Relaxed structures from a DFT study of cyclo[CCCHCHCH] adsorbed on Si-terminated PtSi(011) (axes b < a < c)

They can include metastable forms and reference structures, such as a clean host or a free molecule. Learned potentials proposed many of the starting structures, and made any amorphous part.

A slab (C5H3Pt48Si48), relaxed in rev-vdW-DF2 with the first 48 atoms held:
104
Lattice="13.2958 0 0 -5.9615 11.8844 0 0 0 25" pbc="T T F"
Si 6.135 1.099 6
Si 12.101 1.52 6
Si 1.321 4.07 6
Si 7.286 4.491 6
Si -3.494 7.041 6
Si 2.472 7.462 6
Si 4.988 10.012 6
Si -2.342 10.433 6
Pt 3.877 0.831 6.859
Pt 8.06 2.352 6.859
Pt -0.938 3.802 6.859
Pt 3.245 5.323 6.859
Pt 7.544 6.773 6.859
Pt -1.569 8.294 6.859
Pt 2.729 9.744 6.859
Pt 6.912 11.265 6.859
Pt 10.164 0.376 7.21
Pt 1.167 1.826 7.21
Pt 5.35 3.347 7.21
Pt 9.648 4.797 7.21
Pt 0.535 6.318 7.21
Pt 4.834 7.768 7.21
Pt -4.279 9.289 7.21
Pt 0.019 10.739 7.21
Si 7.906 0.108 8.069
Si 10.422 2.658 8.069
Si 3.091 3.079 8.069
Si 5.607 5.629 8.069
Si -1.723 6.051 8.069
Si 0.793 8.601 8.069
Si 6.758 9.022 8.069
Si -4.021 11.572 8.069
Si 4.608 0.151 9.099
Si 7.124 2.701 9.099
Si -0.206 3.122 9.099
Si 2.31 5.672 9.099
Si 8.275 6.093 9.099
Si -2.505 8.643 9.099
Si 3.461 9.065 9.099
Si 5.977 11.615 9.099
Pt 0.567 0.984 9.958
Pt 4.866 2.433 9.958
Pt 9.049 3.955 9.958
Pt 0.051 5.405 9.958
Pt 4.234 6.926 9.958
Pt 8.533 8.376 9.958
Pt -0.58 9.897 9.958
Pt 3.719 11.347 9.958
Pt 11.152 1.949 10.236
Pt -2.683 6.442 10.235
Pt 6.952 0.473 10.266
Pt 2.146 3.444 10.257
Pt 6.357 4.933 10.257
Pt 1.543 7.899 10.287
Pt 5.806 9.387 10.265
Pt -3.268 10.879 10.265
Si -1.942 4.269 11.018
Si 2.859 1.296 11.11
Si 8.92 1.64 11.146
Si 4.129 4.609 11.13
Si 6.502 7.24 11.115
Si -0.682 7.586 11.132
Si 1.696 10.212 11.129
Si 7.8 10.545 11.122
Si -0.419 1.168 12.264
Si 5.56 1.658 12.309
Si 8.014 4.201 12.296
Si 0.734 4.616 12.293
Si 3.191 7.16 12.309
Si 9.193 7.605 12.275
Si -1.558 10.146 12.29
Si 4.363 10.536 12.294
Pt 10.027 5.396 12.881
Pt 10.511 0.958 13.031
Pt 1.564 2.404 13.009
Pt -1.202 3.338 13.032
Pt 5.194 8.363 13.035
Pt 5.717 3.957 13.066
Pt -3.892 9.893 13.051
Pt 0.415 11.375 13.055
Pt 3.593 0.421 13.192
Pt 3.019 4.869 13.214
Pt 7.232 6.381 13.194
Pt 0.857 6.867 13.171
Pt -1.783 7.865 13.214
Pt 2.399 9.313 13.214
Pt 6.682 10.796 13.201
Pt 7.888 1.957 13.303
Si 1.301 0.162 14.145
Si 9.886 3.239 14.116
Si -1.145 5.633 14.118
Si 3.799 2.709 14.173
Si 4.954 6.124 14.172
Si 7.482 8.658 14.166
Si 0.13 9.109 14.179
Si 2.675 11.619 14.15
C -1.406 4.647 15.642
C 10.763 3.62 15.68
C -0.717 4.515 16.848
C 10.855 2.981 16.923
H 0.16 5.092 17.139
H 10.197 2.189 17.275
C -1.349 3.52 17.631
H -1.042 3.223 18.633

A slab (C5H3Pt48Si48), relaxed in rev-vdW-DF2 with the first 48 atoms held:
104
Lattice="13.2958 0 0 -5.9615 11.8844 0 0 0 25" pbc="T T F"
Si 6.135 1.099 6
Si 12.101 1.52 6
Si 1.321 4.07 6
Si 7.286 4.491 6
Si -3.494 7.041 6
Si 2.472 7.462 6
Si 4.988 10.012 6
Si -2.342 10.433 6
Pt 3.877 0.831 6.859
Pt 8.06 2.352 6.859
Pt -0.938 3.802 6.859
Pt 3.245 5.323 6.859
Pt 7.544 6.773 6.859
Pt -1.569 8.294 6.859
Pt 2.729 9.744 6.859
Pt 6.912 11.265 6.859
Pt 10.164 0.376 7.21
Pt 1.167 1.826 7.21
Pt 5.35 3.347 7.21
Pt 9.648 4.797 7.21
Pt 0.535 6.318 7.21
Pt 4.834 7.768 7.21
Pt -4.279 9.289 7.21
Pt 0.019 10.739 7.21
Si 7.906 0.108 8.069
Si 10.422 2.658 8.069
Si 3.091 3.079 8.069
Si 5.607 5.629 8.069
Si -1.723 6.051 8.069
Si 0.793 8.601 8.069
Si 6.758 9.022 8.069
Si -4.021 11.572 8.069
Si 4.608 0.151 9.099
Si 7.124 2.701 9.099
Si -0.206 3.122 9.099
Si 2.31 5.672 9.099
Si 8.275 6.093 9.099
Si -2.505 8.643 9.099
Si 3.461 9.065 9.099
Si 5.977 11.615 9.099
Pt 0.567 0.984 9.958
Pt 4.866 2.433 9.958
Pt 9.049 3.955 9.958
Pt 0.051 5.405 9.958
Pt 4.234 6.926 9.958
Pt 8.533 8.376 9.958
Pt -0.58 9.897 9.958
Pt 3.719 11.347 9.958
Pt -2.685 6.386 10.238
Pt 1.574 7.919 10.233
Pt 6.942 0.465 10.287
Pt 11.175 1.969 10.266
Pt 2.133 3.438 10.257
Pt 6.362 4.941 10.265
Pt 5.802 9.384 10.265
Pt -3.272 10.89 10.256
Si -0.702 7.606 11.017
Si 2.843 1.3 11.129
Si 8.941 1.638 11.129
Si -1.96 4.252 11.145
Si 4.131 4.601 11.114
Si 6.503 7.243 11.122
Si 1.698 10.219 11.131
Si 7.785 10.564 11.11
Si -0.437 1.256 12.309
Si 5.544 1.604 12.309
Si 8.037 4.167 12.294
Si 0.736 4.588 12.295
Si 3.252 7.169 12.275
Si 9.141 7.575 12.264
Si -1.59 10.152 12.295
Si 4.381 10.584 12.29
Pt 0.902 6.924 12.875
Pt 5.721 3.934 13.034
Pt 10.015 5.368 13.034
Pt -1.863 7.849 13.034
Pt -3.938 9.902 13.009
Pt 10.556 1.014 13.055
Pt 1.548 2.426 13.066
Pt 5.201 8.384 13.051
Pt 3.573 0.424 13.214
Pt 7.824 1.862 13.215
Pt 3.036 4.867 13.194
Pt 7.229 6.356 13.201
Pt 2.442 9.359 13.211
Pt 6.675 10.827 13.192
Pt 0.367 11.271 13.174
Pt -1.213 3.47 13.302
Si -0.961 5.83 14.115
Si 7.47 8.662 14.145
Si 0.164 8.925 14.119
Si 1.292 0.152 14.173
Si 3.828 2.716 14.172
Si 9.762 3.143 14.151
Si 4.959 6.112 14.165
Si 2.697 11.626 14.178
C -0.967 6.766 15.69
C -0.556 8.234 15.658
C -0.928 8.771 16.891
C -1.526 6.542 16.954
H -0.79 9.808 17.195
H -1.923 5.592 17.308
C -1.5 7.747 17.682
H -1.857 7.871 18.705

A slab (C5H3Pt48Si48), relaxed in rev-vdW-DF2 with the first 48 atoms held:
104
Lattice="13.2958 0 0 -5.9615 11.8844 0 0 0 25" pbc="T T F"
Si 6.135 1.099 6
Si 12.101 1.52 6
Si 1.321 4.07 6
Si 7.286 4.491 6
Si -3.494 7.041 6
Si 2.472 7.462 6
Si 4.988 10.012 6
Si -2.342 10.433 6
Pt 3.877 0.831 6.859
Pt 8.06 2.352 6.859
Pt -0.938 3.802 6.859
Pt 3.245 5.323 6.859
Pt 7.544 6.773 6.859
Pt -1.569 8.294 6.859
Pt 2.729 9.744 6.859
Pt 6.912 11.265 6.859
Pt 10.164 0.376 7.21
Pt 1.167 1.826 7.21
Pt 5.35 3.347 7.21
Pt 9.648 4.797 7.21
Pt 0.535 6.318 7.21
Pt 4.834 7.768 7.21
Pt -4.279 9.289 7.21
Pt 0.019 10.739 7.21
Si 7.906 0.108 8.069
Si 10.422 2.658 8.069
Si 3.091 3.079 8.069
Si 5.607 5.629 8.069
Si -1.723 6.051 8.069
Si 0.793 8.601 8.069
Si 6.758 9.022 8.069
Si -4.021 11.572 8.069
Si 4.608 0.151 9.099
Si 7.124 2.701 9.099
Si -0.206 3.122 9.099
Si 2.31 5.672 9.099
Si 8.275 6.093 9.099
Si -2.505 8.643 9.099
Si 3.461 9.065 9.099
Si 5.977 11.615 9.099
Pt 0.567 0.984 9.958
Pt 4.866 2.433 9.958
Pt 9.049 3.955 9.958
Pt 0.051 5.405 9.958
Pt 4.234 6.926 9.958
Pt 8.533 8.376 9.958
Pt -0.58 9.897 9.958
Pt 3.719 11.347 9.958
Pt 5.797 9.357 10.238
Pt -3.241 10.89 10.233
Pt 6.949 0.471 10.265
Pt 11.171 1.977 10.256
Pt 2.128 3.436 10.287
Pt 6.36 4.94 10.266
Pt -2.681 6.409 10.257
Pt 1.547 7.913 10.265
Si 7.78 10.578 11.018
Si 2.846 1.306 11.131
Si 8.932 1.651 11.11
Si -1.971 4.271 11.13
Si 4.127 4.609 11.129
Si 6.521 7.223 11.146
Si -0.684 7.572 11.114
Si 1.689 10.214 11.122
Si -0.443 1.239 12.295
Si 5.528 1.67 12.29
Si 8.045 4.227 12.309
Si 0.73 4.575 12.309
Si 3.223 7.138 12.294
Si 9.218 7.56 12.296
Si -1.562 10.14 12.275
Si 4.327 10.546 12.264
Pt -3.912 9.896 12.875
Pt 10.505 0.989 13.009
Pt 0.907 6.905 13.034
Pt 5.201 8.339 13.035
Pt 6.619 10.82 13.034
Pt 5.742 3.985 13.055
Pt 10.03 5.398 13.066
Pt 0.387 11.355 13.051
Pt 3.59 0.446 13.211
Pt 7.822 1.914 13.192
Pt 1.514 2.358 13.174
Pt -1.241 3.395 13.214
Pt 3.01 4.833 13.215
Pt -1.778 7.838 13.194
Pt 2.415 9.327 13.201
Pt 7.269 6.441 13.302
Si 1.311 0.012 14.119
Si 7.521 8.802 14.116
Si 2.656 11.634 14.145
Si 3.845 2.713 14.179
Si 9.774 3.123 14.173
Si -0.986 5.687 14.172
Si 4.947 6.114 14.151
Si 0.144 9.083 14.165
C 7.518 9.737 15.691
C -5.367 11.204 15.659
C -5.737 11.742 16.893
C 6.962 9.511 16.957
H 0.363 0.893 17.197
H 6.568 8.561 17.312
C 6.99 10.717 17.686
H 6.636 10.84 18.709
